Relaxed structures from a DFT study of cyclo[CH2CH2CH2CHCH] adsorbed on Si-terminated CoSi2(111)

They can include metastable forms and reference structures, such as a clean host or a free molecule. Learned potentials proposed many of the starting structures, and made any amorphous part.

A slab (C5Co36H8Si72), relaxed in rev-vdW-DF2 with the first 54 atoms held:
121
Lattice="11.3475 0 0 -5.6737 9.8272 0 0 0 27.5" pbc="T T F"
Si 0 2.184 6
Si 3.783 2.184 6
Si 7.565 2.184 6
Si -1.891 5.46 6
Si 1.891 5.46 6
Si 5.674 5.46 6
Si -3.782 8.735 6
Si 0 8.735 6
Si 3.783 8.735 6
Co 1.891 1.092 6.772
Co 5.674 1.092 6.772
Co 9.456 1.092 6.772
Co 0 4.368 6.772
Co 3.783 4.368 6.772
Co 7.565 4.368 6.772
Co -1.891 7.643 6.772
Co 1.891 7.643 6.772
Co 5.674 7.643 6.772
Si 0 0 7.544
Si 3.783 0 7.544
Si 7.565 0 7.544
Si -1.891 3.276 7.544
Si 1.891 3.276 7.544
Si 5.674 3.276 7.544
Si -3.783 6.552 7.544
Si 0 6.552 7.544
Si 3.783 6.552 7.544
Si 1.891 1.092 9.088
Si 5.674 1.092 9.088
Si 9.456 1.092 9.088
Si 0 4.368 9.088
Si 3.783 4.368 9.088
Si 7.565 4.368 9.088
Si -1.891 7.643 9.088
Si 1.891 7.643 9.088
Si 5.674 7.643 9.088
Co 0 0 9.861
Co 3.783 0 9.861
Co 7.565 0 9.861
Co -1.891 3.276 9.861
Co 1.891 3.276 9.861
Co 5.674 3.276 9.861
Co -3.783 6.552 9.861
Co 0 6.552 9.861
Co 3.783 6.552 9.861
Si 0 2.184 10.633
Si 3.783 2.184 10.633
Si 7.565 2.184 10.633
Si -1.891 5.46 10.633
Si 1.891 5.46 10.633
Si 5.674 5.46 10.633
Si -3.782 8.735 10.633
Si 0 8.735 10.633
Si 3.783 8.735 10.633
Si 3.808 0.006 12.194
Si -1.866 3.268 12.184
Si 1.919 3.264 12.185
Si 5.695 3.263 12.184
Si 0.044 6.524 12.197
Si 3.804 6.535 12.189
Si 7.565 6.522 12.196
Si -5.647 9.81 12.185
Si 1.914 9.812 12.185
Co 0.023 2.173 12.924
Co 7.589 2.175 12.923
Co -1.871 5.452 12.925
Co -3.757 8.716 12.927
Co 0.022 8.717 12.928
Co 3.805 8.721 12.93
Co 3.805 2.201 12.975
Co 1.942 5.429 12.974
Co 5.661 5.428 12.974
Si 1.906 1.08 13.688
Si 5.696 1.081 13.689
Si 9.473 1.08 13.691
Si 0.016 4.356 13.7
Si 7.58 4.357 13.703
Si -1.873 7.632 13.708
Si 1.909 7.631 13.706
Si 5.691 7.632 13.704
Si 3.797 4.353 13.829
Si -0.027 2.161 15.22
Si 7.616 2.162 15.218
Si -1.879 5.456 15.237
Si -3.77 8.732 15.243
Si 0.017 8.731 15.243
Si 3.797 8.743 15.236
Si 3.794 2.184 15.29
Si 1.928 5.436 15.284
Si 5.662 5.437 15.285
Co 1.888 1.098 15.976
Co 5.696 1.098 15.978
Co 9.466 1.078 16.004
Co 0.015 4.359 15.996
Co 7.571 4.36 15.999
Co -1.88 7.643 16.016
Co 1.894 7.627 16.007
Co 5.695 7.629 16.005
Co 3.793 4.331 16.372
Si 3.789 0.003 16.661
Si 1.802 3.239 16.679
Si 5.78 3.24 16.681
Si -1.885 3.275 16.688
Si -3.756 6.545 16.679
Si -0.013 6.545 16.68
Si 3.793 6.647 16.656
Si -5.661 9.819 16.685
Si 1.891 9.819 16.686
C 3.017 3.8 18.283
C 4.558 3.798 18.284
H 2.704 2.798 18.64
H 4.869 2.795 18.639
H 2.237 5.805 18.705
H 5.343 5.8 18.708
C 2.553 4.898 19.248
C 5.023 4.895 19.25
H 1.683 4.566 19.834
H 5.891 4.56 19.838
C 3.788 5.174 20.133
H 3.789 6.195 20.545
H 3.786 4.475 20.985

A slab (C5Co36H8Si72), relaxed in rev-vdW-DF2 with the first 54 atoms held:
121
Lattice="11.3475 0 0 -5.6737 9.8272 0 0 0 27.5" pbc="T T F"
Si 0 2.184 6
Si 3.783 2.184 6
Si 7.565 2.184 6
Si -1.891 5.46 6
Si 1.891 5.46 6
Si 5.674 5.46 6
Si -3.782 8.735 6
Si 0 8.735 6
Si 3.783 8.735 6
Co 1.891 1.092 6.772
Co 5.674 1.092 6.772
Co 9.456 1.092 6.772
Co 0 4.368 6.772
Co 3.783 4.368 6.772
Co 7.565 4.368 6.772
Co -1.891 7.643 6.772
Co 1.891 7.643 6.772
Co 5.674 7.643 6.772
Si 0 0 7.544
Si 3.783 0 7.544
Si 7.565 0 7.544
Si -1.891 3.276 7.544
Si 1.891 3.276 7.544
Si 5.674 3.276 7.544
Si -3.783 6.552 7.544
Si 0 6.552 7.544
Si 3.783 6.552 7.544
Si 1.891 1.092 9.088
Si 5.674 1.092 9.088
Si 9.456 1.092 9.088
Si 0 4.368 9.088
Si 3.783 4.368 9.088
Si 7.565 4.368 9.088
Si -1.891 7.643 9.088
Si 1.891 7.643 9.088
Si 5.674 7.643 9.088
Co 0 0 9.861
Co 3.783 0 9.861
Co 7.565 0 9.861
Co -1.891 3.276 9.861
Co 1.891 3.276 9.861
Co 5.674 3.276 9.861
Co -3.783 6.552 9.861
Co 0 6.552 9.861
Co 3.783 6.552 9.861
Si 0 2.184 10.633
Si 3.783 2.184 10.633
Si 7.565 2.184 10.633
Si -1.891 5.46 10.633
Si 1.891 5.46 10.633
Si 5.674 5.46 10.633
Si -3.782 8.735 10.633
Si 0 8.735 10.633
Si 3.783 8.735 10.633
Si 0.026 0.014 12.196
Si -1.864 3.266 12.184
Si 1.918 3.26 12.187
Si 5.7 3.265 12.185
Si -3.739 6.526 12.196
Si 0.022 6.533 12.184
Si 3.784 6.522 12.196
Si -1.869 9.81 12.185
Si 1.923 9.809 12.184
Co 3.807 2.17 12.927
Co 7.591 2.168 12.922
Co 5.695 5.45 12.927
Co -3.763 8.722 12.927
Co 0.027 8.721 12.922
Co 3.813 8.718 12.922
Co 0.024 2.213 12.976
Co -1.842 5.431 12.983
Co 1.878 5.424 12.975
Si 1.911 1.081 13.704
Si 5.692 1.082 13.693
Si 9.476 1.081 13.697
Si 3.802 4.356 13.704
Si 7.581 4.352 13.695
Si -1.87 7.637 13.695
Si 1.911 7.632 13.697
Si 5.694 7.632 13.709
Si 0.013 4.36 13.834
Si 7.549 2.148 15.219
Si 3.816 2.165 15.232
Si 5.696 5.445 15.244
Si -3.759 8.723 15.244
Si 3.805 8.722 15.236
Si 0.023 8.767 15.219
Si 0.014 2.2 15.289
Si -1.865 5.444 15.3
Si 1.884 5.439 15.289
Co 1.897 1.079 16.002
Co 5.682 1.087 16.006
Co 9.471 1.084 15.99
Co 7.588 4.341 15.985
Co 3.796 4.369 16.001
Co -1.857 7.637 15.985
Co 1.905 7.635 15.99
Co 5.697 7.63 16.017
Co -0.003 4.37 16.414
Si 1.99 3.219 16.641
Si 9.398 3.196 16.668
Si 5.685 3.274 16.692
Si -3.763 6.54 16.675
Si 0.04 6.642 16.668
Si 3.8 6.559 16.675
Si -1.885 9.818 16.692
Si 1.906 9.818 16.69
Si 5.677 9.808 16.676
C -0.812 3.964 18.324
C -0.055 5.272 18.324
H -1.856 4.16 18.641
H -0.745 6.08 18.64
H 0.054 1.992 18.793
H 2.086 5.51 18.796
H 2.087 3.163 19.09
C -0.092 2.983 19.254
C 1.154 5.14 19.255
C 1.252 3.644 19.631
H -0.719 2.823 20.147
H 0.978 5.761 20.149
H 1.48 3.513 20.699

A slab (C5Co36H8Si72), relaxed in rev-vdW-DF2 with the first 54 atoms held:
121
Lattice="11.3475 0 0 -5.6737 9.8272 0 0 0 27.5" pbc="T T F"
Si 0 2.184 6
Si 3.783 2.184 6
Si 7.565 2.184 6
Si -1.891 5.46 6
Si 1.891 5.46 6
Si 5.674 5.46 6
Si -3.782 8.735 6
Si 0 8.735 6
Si 3.783 8.735 6
Co 1.891 1.092 6.772
Co 5.674 1.092 6.772
Co 9.456 1.092 6.772
Co 0 4.368 6.772
Co 3.783 4.368 6.772
Co 7.565 4.368 6.772
Co -1.891 7.643 6.772
Co 1.891 7.643 6.772
Co 5.674 7.643 6.772
Si 0 0 7.544
Si 3.783 0 7.544
Si 7.565 0 7.544
Si -1.891 3.276 7.544
Si 1.891 3.276 7.544
Si 5.674 3.276 7.544
Si -3.783 6.552 7.544
Si 0 6.552 7.544
Si 3.783 6.552 7.544
Si 1.891 1.092 9.088
Si 5.674 1.092 9.088
Si 9.456 1.092 9.088
Si 0 4.368 9.088
Si 3.783 4.368 9.088
Si 7.565 4.368 9.088
Si -1.891 7.643 9.088
Si 1.891 7.643 9.088
Si 5.674 7.643 9.088
Co 0 0 9.861
Co 3.783 0 9.861
Co 7.565 0 9.861
Co -1.891 3.276 9.861
Co 1.891 3.276 9.861
Co 5.674 3.276 9.861
Co -3.783 6.552 9.861
Co 0 6.552 9.861
Co 3.783 6.552 9.861
Si 0 2.184 10.633
Si 3.783 2.184 10.633
Si 7.565 2.184 10.633
Si -1.891 5.46 10.633
Si 1.891 5.46 10.633
Si 5.674 5.46 10.633
Si -3.782 8.735 10.633
Si 0 8.735 10.633
Si 3.783 8.735 10.633
Si -1.86 3.263 12.189
Si 1.922 3.262 12.181
Si 5.699 3.266 12.188
Si -3.763 6.53 12.191
Si 0.036 6.524 12.196
Si 3.807 6.53 12.196
Si -5.644 9.813 12.186
Si -1.862 9.822 12.192
Si 1.918 9.814 12.188
Co 0.026 2.171 12.941
Co 7.59 2.178 12.934
Co -1.871 5.446 12.933
Co 5.691 5.442 12.948
Co -3.755 8.717 12.931
Co 0.025 8.715 12.932
Co 3.807 8.724 12.935
Co 3.809 2.184 12.956
Co 1.924 5.433 12.965
Si 1.912 1.081 13.686
Si 5.693 1.081 13.686
Si 9.475 1.083 13.7
Si 0.018 4.354 13.705
Si 7.582 4.356 13.72
Si -1.872 7.627 13.707
Si 1.911 7.626 13.702
Si 5.694 7.633 13.704
Si 3.806 4.36 13.764
Si 7.61 2.163 15.237
Si -1.884 5.441 15.248
Si -3.762 8.724 15.244
Si 0.015 8.723 15.245
Si 3.803 8.738 15.243
Si 0 2.167 15.256
Si 3.793 2.192 15.268
Si 1.94 5.417 15.289
Si 5.708 5.454 15.252
Co 1.903 1.087 15.97
Co 5.699 1.09 15.973
Co 9.473 1.077 16.012
Co 7.565 4.346 16.036
Co 0.017 4.354 16.001
Co -1.878 7.629 16.011
Co 1.895 7.63 15.999
Co 5.703 7.633 16.01
Co 3.852 4.379 16.127
Si 3.795 6.619 16.624
Si -1.878 9.82 16.645
Si 5.704 3.248 16.696
Si -1.877 3.276 16.69
Si 1.855 3.253 16.749
Si -3.758 6.542 16.693
Si -0.004 6.544 16.671
Si -5.651 9.82 16.682
Si 1.893 9.816 16.676
C 4.342 3.671 18.242
C 2.773 3.532 18.437
H 4.725 2.672 18.543
H 2.198 5.63 18.659
H 5.133 5.662 18.761
H 2.586 2.607 19.011
C 2.383 4.743 19.29
C 4.824 4.729 19.261
H 5.705 4.372 19.815
H 1.462 4.553 19.86
C 3.613 4.977 20.182
H 3.627 5.981 20.632
H 3.614 4.244 21.005

A slab (C5Co36H8Si72), relaxed in rev-vdW-DF2 with the first 54 atoms held:
121
Lattice="11.3475 0 0 -5.6737 9.8272 0 0 0 27.5" pbc="T T F"
Si 0 2.184 6
Si 3.783 2.184 6
Si 7.565 2.184 6
Si -1.891 5.46 6
Si 1.891 5.46 6
Si 5.674 5.46 6
Si -3.782 8.735 6
Si 0 8.735 6
Si 3.783 8.735 6
Co 1.891 1.092 6.772
Co 5.674 1.092 6.772
Co 9.456 1.092 6.772
Co 0 4.368 6.772
Co 3.783 4.368 6.772
Co 7.565 4.368 6.772
Co -1.891 7.643 6.772
Co 1.891 7.643 6.772
Co 5.674 7.643 6.772
Si 0 0 7.544
Si 3.783 0 7.544
Si 7.565 0 7.544
Si -1.891 3.276 7.544
Si 1.891 3.276 7.544
Si 5.674 3.276 7.544
Si -3.783 6.552 7.544
Si 0 6.552 7.544
Si 3.783 6.552 7.544
Si 1.891 1.092 9.088
Si 5.674 1.092 9.088
Si 9.456 1.092 9.088
Si 0 4.368 9.088
Si 3.783 4.368 9.088
Si 7.565 4.368 9.088
Si -1.891 7.643 9.088
Si 1.891 7.643 9.088
Si 5.674 7.643 9.088
Co 0 0 9.861
Co 3.783 0 9.861
Co 7.565 0 9.861
Co -1.891 3.276 9.861
Co 1.891 3.276 9.861
Co 5.674 3.276 9.861
Co -3.783 6.552 9.861
Co 0 6.552 9.861
Co 3.783 6.552 9.861
Si 0 2.184 10.633
Si 3.783 2.184 10.633
Si 7.565 2.184 10.633
Si -1.891 5.46 10.633
Si 1.891 5.46 10.633
Si 5.674 5.46 10.633
Si -3.782 8.735 10.633
Si 0 8.735 10.633
Si 3.783 8.735 10.633
Si -1.865 3.262 12.18
Si 1.919 3.263 12.19
Si 5.707 3.264 12.188
Si -3.753 6.529 12.195
Si 0.021 6.522 12.195
Si 3.818 6.53 12.192
Si -5.647 9.814 12.188
Si -1.861 9.81 12.187
Si 1.922 9.821 12.192
Co 0.026 2.173 12.939
Co 3.811 2.173 12.936
Co 1.922 5.444 12.933
Co 5.704 5.441 12.947
Co -3.757 8.722 12.936
Co 0.029 8.713 12.932
Co 3.809 8.716 12.932
Co 7.591 2.182 12.957
Co -1.875 5.433 12.964
Si 1.913 1.082 13.698
Si 5.696 1.078 13.686
Si 9.478 1.081 13.685
Si 0.022 4.354 13.707
Si 3.805 4.353 13.718
Si -1.869 7.627 13.701
Si 1.913 7.626 13.707
Si 5.696 7.63 13.703
Si 7.581 4.359 13.761
Si 3.776 2.161 15.239
Si 1.921 5.438 15.247
Si -3.761 8.737 15.243
Si 0.028 8.722 15.246
Si 3.802 8.721 15.244
Si 0.037 2.166 15.255
Si 7.594 2.191 15.268
Si -1.899 5.415 15.289
Si 5.677 5.451 15.251
Co 1.908 1.076 16.01
Co 5.683 1.088 15.972
Co 9.48 1.085 15.97
Co 3.817 4.343 16.034
Co 0.018 4.352 16.003
Co -1.858 7.63 15.999
Co 1.914 7.627 16.013
Co 5.681 7.63 16.009
Co 7.532 4.378 16.118
Si -3.765 6.617 16.619
Si 1.904 9.819 16.644
Si 5.674 3.247 16.693
Si -1.831 3.254 16.747
Si 1.903 3.275 16.688
Si 0.029 6.54 16.666
Si 3.784 6.539 16.693
Si -1.868 9.815 16.674
Si 5.676 9.816 16.677
C 7.022 3.667 18.241
C 8.592 3.527 18.434
H 6.64 2.671 18.549
H -2.168 5.623 18.66
H 6.241 5.665 18.749
H 8.779 2.602 19.007
C -2.363 4.737 19.29
C 6.544 4.732 19.254
H 5.658 4.383 19.807
H -1.446 4.541 19.864
C 7.753 4.977 20.177
H 7.741 5.982 20.625
H 7.748 4.246 21.002

A slab (C5Co36H8Si72), relaxed in rev-vdW-DF2 with the first 54 atoms held:
121
Lattice="11.3475 0 0 -5.6737 9.8272 0 0 0 27.5" pbc="T T F"
Si 0 2.184 6
Si 3.783 2.184 6
Si 7.565 2.184 6
Si -1.891 5.46 6
Si 1.891 5.46 6
Si 5.674 5.46 6
Si -3.782 8.735 6
Si 0 8.735 6
Si 3.783 8.735 6
Co 1.891 1.092 6.772
Co 5.674 1.092 6.772
Co 9.456 1.092 6.772
Co 0 4.368 6.772
Co 3.783 4.368 6.772
Co 7.565 4.368 6.772
Co -1.891 7.643 6.772
Co 1.891 7.643 6.772
Co 5.674 7.643 6.772
Si 0 0 7.544
Si 3.783 0 7.544
Si 7.565 0 7.544
Si -1.891 3.276 7.544
Si 1.891 3.276 7.544
Si 5.674 3.276 7.544
Si -3.783 6.552 7.544
Si 0 6.552 7.544
Si 3.783 6.552 7.544
Si 1.891 1.092 9.088
Si 5.674 1.092 9.088
Si 9.456 1.092 9.088
Si 0 4.368 9.088
Si 3.783 4.368 9.088
Si 7.565 4.368 9.088
Si -1.891 7.643 9.088
Si 1.891 7.643 9.088
Si 5.674 7.643 9.088
Co 0 0 9.861
Co 3.783 0 9.861
Co 7.565 0 9.861
Co -1.891 3.276 9.861
Co 1.891 3.276 9.861
Co 5.674 3.276 9.861
Co -3.783 6.552 9.861
Co 0 6.552 9.861
Co 3.783 6.552 9.861
Si 0 2.184 10.633
Si 3.783 2.184 10.633
Si 7.565 2.184 10.633
Si -1.891 5.46 10.633
Si 1.891 5.46 10.633
Si 5.674 5.46 10.633
Si -3.782 8.735 10.633
Si 0 8.735 10.633
Si 3.783 8.735 10.633
Si -1.865 3.26 12.192
Si 1.923 3.258 12.189
Si 5.704 3.259 12.19
Si -3.752 6.535 12.184
Si 0.028 6.536 12.195
Si 3.814 6.533 12.189
Si -5.642 9.809 12.191
Si -1.862 9.81 12.184
Si 1.918 9.813 12.192
Co 0.024 2.17 12.936
Co 3.812 2.166 12.947
Co 7.59 2.17 12.936
Co -1.867 5.443 12.945
Co 1.92 5.443 12.94
Co 5.704 5.444 12.947
Co -3.753 8.719 12.946
Co 0.027 8.724 12.945
Co 3.807 8.723 12.936
Si 1.913 1.078 13.69
Si 5.694 1.081 13.717
Si 9.473 1.083 13.711
Si 0.02 4.355 13.705
Si 3.805 4.355 13.706
Si 7.585 4.356 13.718
Si -1.863 7.627 13.701
Si 1.913 7.634 13.705
Si 5.697 7.632 13.69
Si 0.016 2.169 15.25
Si 1.919 5.444 15.248
Si 3.804 8.73 15.25
Si 3.802 2.191 15.264
Si 7.569 2.183 15.251
Si -1.887 5.437 15.259
Si 5.678 5.441 15.264
Si -3.748 8.716 15.256
Si 0.022 8.745 15.259
Co 1.916 1.08 15.979
Co 5.671 1.085 16.026
Co 9.462 1.089 16.015
Co 0.007 4.341 16.01
Co 3.791 4.364 16.017
Co 7.57 4.375 16.027
Co -1.833 7.61 15.97
Co 5.697 7.629 15.979
Co 1.918 7.652 16.01
Si 0.08 6.506 16.608
Si -5.668 9.824 16.642
Si 7.573 0.013 16.685
Si 1.895 3.257 16.678
Si 5.689 3.268 16.698
Si 9.45 3.263 16.685
Si -3.759 6.563 16.733
Si 3.801 6.559 16.678
Si -1.887 9.803 16.731
C -2.851 7.279 18.342
C -2.049 8.662 18.341
H -2.141 6.481 18.624
H -1.002 8.442 18.618
H 2.147 0.286 19.084
H 6.504 7.852 19.078
C -3.903 7.435 19.476
C -2.701 9.498 19.479
H 3.706 0.351 19.936
H 7.211 6.461 19.932
C -3.269 8.446 20.433
H -2.46 7.974 21.015
H -3.999 8.87 21.139
